Relaxed structures: P-6m2 WC(10-10) on P42/mnm RuO2(110)

5 cells of WC(10-10) on 2 of RuO2(110), with [1-21-6] along [001]; the film is strained by −1.3% and −3.2% in the plane and +1.4% along its normal. The learned potential PET-MAD placed the film on the substrate, for up to three pairs of terminations. DFT then relaxed up to 6 Å on each side of the interface, with the rest of the substrate held and the rest of the film rigid, and the same atoms of each slab alone.

The interface (25 C, 32 O, 16 Ru and 25 W atoms), relaxed in r2SCAN+rVV10:
98
Lattice="6.2205 0 0 0 6.3195 0 0 0 38.4" pbc="T T F"
O 3.106 0.005 7.21
O 6.216 0.005 7.21
Ru 1.553 0.001 8.302
Ru 4.663 0.001 8.302
O 1.556 1.961 8.334
O 4.666 1.961 8.334
O 1.558 4.363 8.333
O 4.668 4.363 8.333
Ru 0.002 3.162 8.478
Ru 3.112 3.162 8.478
O 0.002 0.001 9.592
O 3.112 0.001 9.592
O 3.109 3.159 10.347
O 6.219 3.159 10.347
Ru 0.001 0.002 11.532
Ru 3.112 0.002 11.532
O 1.556 1.221 11.546
O 4.667 1.221 11.546
O 1.557 5.1 11.548
O 4.667 5.1 11.548
Ru 1.555 3.16 11.562
Ru 4.665 3.16 11.562
O 0 3.16 12.781
O 3.11 3.16 12.781
O 0 0 13.482
O 3.11 0 13.482
O 1.545 1.924 14.684
O 4.656 1.927 14.695
Ru 3.093 3.158 14.667
Ru 6.211 3.158 14.668
O 1.544 4.393 14.687
O 4.657 4.393 14.706
Ru 4.667 0.003 14.77
Ru 1.56 6.314 14.767
O 0.023 0.019 16.002
O 3.113 0.003 16.005
O 0.002 3.141 16.567
O 3.055 3.148 16.569
Ru 4.64 3.181 17.685
Ru 1.536 3.142 17.766
O 4.719 1.264 17.85
O 1.608 5.063 17.892
O 4.706 5.076 17.9
O 1.606 1.224 17.997
Ru 3.201 0.021 18.057
Ru 0.052 6.283 18.051
O 6.026 3.099 19.058
O 3.099 3.324 19.098
C 3.98 0.383 20.187
C 0.331 5.552 20.196
C 5.451 2.965 20.317
C 2.909 4.112 20.264
C 1.585 1.702 20.566
W 5.973 1.028 21.049
W 4.736 4.875 21.034
W 2.224 6.099 21.03
W 3.487 2.283 21.054
W 1.013 3.596 21.11
C 4.709 1.669 22.725
C 5.961 4.21 22.747
C 3.467 5.462 22.719
C 0.978 0.409 22.756
C 2.229 2.944 22.771
W 2.849 1.037 23.602
W 0.358 2.305 23.614
W 4.094 3.569 23.6
W 1.605 4.837 23.613
W 5.332 6.095 23.6
C 4.093 0.41 25.291
C 1.605 1.674 25.291
C 5.337 2.938 25.291
C 2.849 4.202 25.291
C 0.361 5.466 25.291
W 5.957 1.042 26.153
W 3.469 2.306 26.153
W 0.981 3.57 26.153
W 4.713 4.834 26.153
W 2.225 6.097 26.153
C 0.979 0.41 27.842
C 4.712 1.674 27.842
C 2.223 2.938 27.842
C 5.956 4.202 27.842
C 3.467 5.466 27.842
W 2.846 1.042 28.713
W 0.358 2.306 28.713
W 4.09 3.57 28.713
W 1.602 4.834 28.713
W 5.335 6.098 28.713
C 4.089 0.409 30.415
C 1.601 1.673 30.415
C 5.333 2.937 30.415
C 2.845 4.201 30.415
C 0.357 5.465 30.415
W 5.957 1.041 31.19
W 3.469 2.305 31.19
W 0.981 3.569 31.19
W 4.713 4.833 31.19
W 2.225 6.097 31.19

The strained slab of P-6m2 WC(10-10) alone (25 C and 25 W atoms), relaxed in r2SCAN+rVV10:
50
Lattice="6.2205 0 0 0 6.3195 0 0 0 24" pbc="T T F"
C 4.189 0.412 6.598
C 1.701 1.675 6.598
C 5.433 2.939 6.598
C 2.945 4.203 6.598
C 0.457 5.467 6.598
W 6.055 1.043 7.244
W 3.567 2.307 7.244
W 1.079 3.571 7.244
W 4.811 4.835 7.244
W 2.323 6.099 7.244
C 1.079 0.411 8.961
C 4.811 1.675 8.961
C 2.323 2.939 8.961
C 6.055 4.203 8.961
C 3.567 5.467 8.961
W 2.945 1.044 9.813
W 0.457 2.307 9.813
W 4.189 3.571 9.813
W 1.701 4.835 9.813
W 5.433 6.099 9.813
C 4.19 0.412 11.501
C 1.701 1.675 11.501
C 5.434 2.939 11.501
C 2.946 4.203 11.501
C 0.457 5.467 11.501
W 6.054 1.043 12.363
W 3.566 2.307 12.363
W 1.078 3.571 12.363
W 4.81 4.835 12.363
W 2.322 6.099 12.363
C 1.076 0.411 14.052
C 4.808 1.675 14.052
C 2.32 2.939 14.052
C 6.053 4.203 14.052
C 3.564 5.467 14.052
W 2.943 1.043 14.924
W 0.455 2.307 14.924
W 4.187 3.571 14.924
W 1.699 4.835 14.924
W 5.431 6.099 14.924
C 4.186 0.41 16.625
C 1.698 1.674 16.625
C 5.43 2.938 16.625
C 2.942 4.202 16.625
C 0.454 5.466 16.625
W 6.054 1.042 17.4
W 3.566 2.306 17.4
W 1.077 3.57 17.4
W 4.81 4.834 17.4
W 2.321 6.098 17.4
